Relaxed point defects in LuO2 (C2/m)

Each is one defect in a periodic cell, named by the atoms that it adds and removes. Nearby atoms may have rearranged, and its site needn't be the most stable one. Unless it was free, the lattice is the bulk crystal's, which may come from another functional.

O in place of one Lu atom (Lu23O49, charge -2, atomic moments summing to 0.9 μB), loosely relaxed in r2SCAN:
72
Lattice="7.3704 0 -6.0024 -3.3811 8.9419 -0.0008 6.1539 7.1535 6.0054" pbc="T T T"
O 6.206 3.485 -5.116
Lu 5.012 5.332 -4.646
O 4.324 3.595 -3.271
O 0.992 8.961 -3.265
O 7.736 8.958 -3.288
O 7.775 5.399 -3.157
O 4.359 7.009 -3.212
O 4.336 10.934 -3.201
O 6.379 1.859 -2.733
O 2.97 3.619 -2.672
O 9.743 3.609 -2.708
O 6.371 5.398 -2.719
O 3.022 7.168 -2.723
O 6.462 8.958 -2.577
Lu 5.639 3.619 -1.356
Lu 5.691 7.2 -1.372
Lu 2.331 9.006 -1.368
Lu 9.013 8.962 -1.373
Lu 5.688 10.735 -1.379
Lu 9.006 12.545 -1.365
Lu 2.246 1.804 -1.284
Lu 2.26 5.42 -1.338
Lu 9.064 5.379 -1.313
O 4.464 1.805 -0.891
O 7.799 3.598 -0.852
O 0.995 3.661 -0.902
O 4.436 5.402 -0.862
O 11.19 5.363 -0.883
O 1.14 7.296 -0.919
O 4.465 8.972 -0.857
O 11.146 8.993 -0.927
O 7.814 10.763 -0.851
O 7.828 7.143 -0.83
O -0.387 5.862 0.427
O 2.377 2.088 0.838
O 12.264 7.176 0.828
O 5.659 3.605 0.883
O 2.342 5.413 0.893
O -1.047 7.144 0.888
O 5.679 7.187 0.899
O 2.327 8.99 0.894
O 9.01 8.963 0.888
O 5.673 10.762 0.889
O 9.019 12.529 0.897
O 5.674 14.324 0.92
Lu 1.013 3.652 1.339
Lu 11.169 8.906 1.331
Lu 4.449 5.392 1.385
Lu 1.137 7.183 1.392
Lu 7.818 7.179 1.421
Lu 4.449 8.975 1.403
Lu 1.017 10.761 1.366
Lu 7.811 10.76 1.401
Lu 4.423 12.534 1.378
Lu 7.846 14.355 1.362
O 3.754 7.177 2.739
O 7.095 9.002 2.719
O 3.717 10.768 2.717
O 7.109 12.55 2.737
O 0.356 12.559 2.74
O 3.723 14.301 2.701
O 5.749 5.382 3.287
O 2.395 7.161 3.321
O 9.163 7.189 3.316
O 5.742 9.009 3.321
O 2.352 10.759 3.283
O 5.737 12.553 3.286
Lu 5.063 14.345 4.636
Lu 5.115 7.183 4.706
Lu 5.007 10.796 4.665
O 7.236 7.163 4.937
O 3.71 12.554 5.085

O in place of one Lu atom (Lu23O49, charge -4, atomic moments summing to 0.9 μB), loosely relaxed in r2SCAN:
72
Lattice="7.3704 0 -6.0024 -3.3811 8.9419 -0.0008 6.1539 7.1535 6.0054" pbc="T T T"
O 6.191 3.568 -5.117
Lu 5.04 1.766 -4.615
Lu 4.983 5.354 -4.613
O 0.958 8.945 -3.262
O 4.304 3.563 -3.243
O 7.768 5.412 -3.198
O 4.348 7.012 -3.239
O 7.76 8.947 -3.206
O 4.357 10.917 -3.242
O 6.378 1.832 -2.691
O 2.94 3.51 -2.668
O 9.761 3.605 -2.69
O 6.382 5.345 -2.692
O 2.989 7.079 -2.673
O 6.461 8.932 -2.529
Lu 5.685 3.579 -1.354
Lu 5.658 7.152 -1.411
Lu 2.295 8.918 -1.372
Lu 5.656 10.716 -1.424
Lu 9.025 12.515 -1.353
Lu 2.277 5.303 -1.344
Lu 9.057 5.363 -1.325
Lu 9.008 8.937 -1.342
Lu 2.271 1.685 -1.196
Lu -1.08 7.269 -1.224
O 1.155 7.075 -0.968
O 4.537 1.815 -0.944
O 0.939 3.605 -0.896
O 4.454 8.934 -0.883
O 11.134 8.997 -0.894
O 7.794 14.258 -0.87
O 4.43 5.334 -0.849
O 7.817 7.118 -0.822
O 7.809 10.739 -0.845
O 4.444 12.538 -0.828
O -0.08 8.969 0.078
O 2.445 2.326 0.836
O 12.191 7.159 0.823
O 2.278 5.425 0.899
O -0.959 6.751 0.856
O 5.658 7.123 0.887
O 2.411 8.943 0.876
O 9.016 8.933 0.912
O 5.659 10.736 0.879
O 2.294 12.502 0.894
O 8.99 12.497 0.906
O 5.672 14.311 0.926
Lu 1.017 7.25 1.313
Lu 0.993 10.66 1.325
Lu 0.977 3.663 1.383
Lu 4.401 5.328 1.38
Lu 7.793 7.139 1.43
Lu 4.474 8.93 1.376
Lu 7.789 10.72 1.406
Lu 4.424 12.519 1.406
Lu 7.837 14.327 1.41
O 3.738 7.14 2.731
O 7.069 8.962 2.723
O 3.719 10.728 2.714
O 7.073 12.492 2.732
O 3.716 14.279 2.73
O 0.385 12.527 2.779
O 5.723 5.344 3.271
O 2.373 7.153 3.305
O 9.119 7.163 3.288
O 5.708 8.981 3.302
O 2.351 10.724 3.275
O 5.715 12.556 3.321
Lu 5.023 7.16 4.686
Lu 4.996 10.773 4.653
O 7.089 7.153 4.908
O 3.747 12.533 5.11
